Relaxed structures from a DFT study of CH3CC adsorbed on Al/Rh-terminated RhAl(110)

They can include metastable forms and reference structures, such as a clean host or a free molecule. Learned potentials proposed many of the starting structures, and made any amorphous part.

A slab (Al32C3H3Rh32), relaxed in rev-vdW-DF2 with the first 32 atoms held:
70
Lattice="10.3569 0 0 -3.4523 9.7646 0 0 0 22.5" pbc="T T F"
Rh 0.863 1.221 6
Al 3.452 1.221 6
Rh 6.042 1.221 6
Al 8.631 1.221 6
Al 0 3.662 6
Rh 2.589 3.662 6
Al 5.178 3.662 6
Rh 7.768 3.662 6
Rh -0.863 6.103 6
Al 1.726 6.103 6
Rh 4.315 6.103 6
Al 6.905 6.103 6
Al -1.726 8.544 6
Rh 0.863 8.544 6
Al 3.452 8.544 6
Rh 6.042 8.544 6
Al 0 0 8.114
Rh 2.589 0 8.114
Al 5.178 0 8.114
Rh 7.768 0 8.114
Rh -0.863 2.441 8.114
Al 1.726 2.441 8.114
Rh 4.315 2.441 8.114
Al 6.905 2.441 8.114
Al -1.726 4.882 8.114
Rh 0.863 4.882 8.114
Al 3.452 4.882 8.114
Rh 6.042 4.882 8.114
Rh -2.589 7.324 8.114
Al 0 7.324 8.114
Rh 2.589 7.324 8.114
Al 5.179 7.324 8.114
Rh 0.878 1.209 10.178
Rh 6.031 1.231 10.182
Al 8.627 1.224 10.227
Al 0.011 3.654 10.245
Rh 2.605 3.651 10.178
Rh 7.762 3.68 10.226
Rh -0.882 6.102 10.226
Al 1.721 6.105 10.227
Rh 4.312 6.098 10.19
Al 6.902 6.104 10.237
Rh 6.045 8.549 10.19
Rh 0.849 8.55 10.182
Al 3.44 8.553 10.241
Al 3.453 1.22 10.251
Al 5.183 3.665 10.254
Al -1.728 8.538 10.254
Rh 7.752 0.026 12.239
Rh -0.84 2.386 12.232
Rh 0.923 4.879 12.232
Rh 2.559 7.33 12.239
Rh 4.33 2.457 12.261
Rh 6.028 4.993 12.319
Rh 7.658 7.3 12.318
Rh -0.874 9.746 12.261
Al 5.176 0.001 12.415
Al 1.73 2.439 12.409
Al 6.923 2.474 12.427
Al -0.025 7.295 12.428
Al 5.078 7.393 12.409
Al 3.463 4.905 12.45
Al 6.887 9.747 12.45
Al -1.525 4.74 12.594
C 7.574 5.631 13.749
C 6.527 6.365 14.089
H 4.982 7.434 15.188
C 5.882 6.823 15.356
H 6.6 7.424 15.936
H 5.591 5.944 15.954

A slab (Al32C3H3Rh32), relaxed in rev-vdW-DF2 with the first 32 atoms held:
70
Lattice="10.3569 0 0 -3.4523 9.7646 0 0 0 22.5" pbc="T T F"
Rh 0.863 1.221 6
Al 3.452 1.221 6
Rh 6.042 1.221 6
Al 8.631 1.221 6
Al 0 3.662 6
Rh 2.589 3.662 6
Al 5.178 3.662 6
Rh 7.768 3.662 6
Rh -0.863 6.103 6
Al 1.726 6.103 6
Rh 4.315 6.103 6
Al 6.905 6.103 6
Al -1.726 8.544 6
Rh 0.863 8.544 6
Al 3.452 8.544 6
Rh 6.042 8.544 6
Al 0 0 8.114
Rh 2.589 0 8.114
Al 5.178 0 8.114
Rh 7.768 0 8.114
Rh -0.863 2.441 8.114
Al 1.726 2.441 8.114
Rh 4.315 2.441 8.114
Al 6.905 2.441 8.114
Al -1.726 4.882 8.114
Rh 0.863 4.882 8.114
Al 3.452 4.882 8.114
Rh 6.042 4.882 8.114
Rh -2.589 7.324 8.114
Al 0 7.324 8.114
Rh 2.589 7.324 8.114
Al 5.179 7.324 8.114
Rh 0.881 1.225 10.197
Al 3.455 1.226 10.239
Rh 6.033 1.223 10.184
Al 8.626 1.223 10.242
Al -0.002 3.666 10.234
Rh 2.596 3.659 10.184
Rh 7.757 3.669 10.179
Rh -0.867 6.126 10.209
Al 1.733 6.098 10.239
Rh 4.322 6.095 10.184
Al 3.448 8.541 10.236
Rh 6.046 8.532 10.199
Rh 0.843 8.55 10.204
Al 5.175 3.66 10.253
Al 6.901 6.104 10.262
Al -1.737 8.542 10.26
Rh 7.734 0.007 12.246
Rh 9.468 2.469 12.243
Rh 0.854 4.871 12.237
Rh 2.598 7.328 12.236
Rh 2.479 -0.001 12.336
Rh 4.292 2.421 12.255
Rh 6.034 4.881 12.264
Al 10.265 0.066 12.422
Al 6.889 2.44 12.424
Al -1.73 4.902 12.378
Al 3.434 4.884 12.425
Rh 7.686 7.382 12.354
Al 1.699 9.746 12.419
Al 1.698 2.457 12.458
Al 0.091 7.267 12.483
Al 5.153 7.332 12.455
C -1.189 8.449 13.804
C -1.555 7.348 14.359
H -1.297 5.459 15.318
C -1.63 6.484 15.548
H 7.686 6.417 15.899
H -0.999 6.882 16.357

A slab (Al32C3H3Rh32), relaxed in rev-vdW-DF2 with the first 32 atoms held:
70
Lattice="10.3569 0 0 -3.4523 9.7646 0 0 0 22.5" pbc="T T F"
Rh 0.863 1.221 6
Al 3.452 1.221 6
Rh 6.042 1.221 6
Al 8.631 1.221 6
Al 0 3.662 6
Rh 2.589 3.662 6
Al 5.178 3.662 6
Rh 7.768 3.662 6
Rh -0.863 6.103 6
Al 1.726 6.103 6
Rh 4.315 6.103 6
Al 6.905 6.103 6
Al -1.726 8.544 6
Rh 0.863 8.544 6
Al 3.452 8.544 6
Rh 6.042 8.544 6
Al 0 0 8.114
Rh 2.589 0 8.114
Al 5.178 0 8.114
Rh 7.768 0 8.114
Rh -0.863 2.441 8.114
Al 1.726 2.441 8.114
Rh 4.315 2.441 8.114
Al 6.905 2.441 8.114
Al -1.726 4.882 8.114
Rh 0.863 4.882 8.114
Al 3.452 4.882 8.114
Rh 6.042 4.882 8.114
Rh -2.589 7.324 8.114
Al 0 7.324 8.114
Rh 2.589 7.324 8.114
Al 5.179 7.324 8.114
Rh 0.859 1.221 10.189
Al 3.452 1.238 10.239
Rh 6.04 1.222 10.185
Al 8.625 1.207 10.243
Al -0.014 3.643 10.239
Rh 2.545 3.693 10.215
Al 5.162 3.656 10.239
Rh 7.758 3.659 10.184
Rh -0.843 6.089 10.214
Al 1.739 6.123 10.239
Rh 4.314 6.106 10.189
Rh 6.068 8.525 10.205
Rh 0.862 8.554 10.184
Al 3.463 8.553 10.243
Al 6.904 6.101 10.257
Al -1.725 8.545 10.257
Rh 2.584 0.043 12.246
Rh 9.48 2.415 12.242
Rh 4.298 2.453 12.245
Rh 6 4.873 12.246
Rh 2.609 7.346 12.242
Rh 0.825 4.909 12.316
Rh 7.758 7.331 12.318
Rh 4.319 9.762 12.252
Al 1.726 2.454 12.442
Al 8.503 4.781 12.38
Al 3.44 4.878 12.441
Al 0.053 7.478 12.38
Al 5.195 0.044 12.468
Al 6.869 2.411 12.468
Al 5.184 7.336 12.462
Al 6.894 9.756 12.462
C -0.341 5.735 13.612
C -1.405 6.49 13.945
C -1.874 6.827 15.338
H 7.446 6.488 15.472
H -1.87 7.918 15.475
H -1.233 6.358 16.099
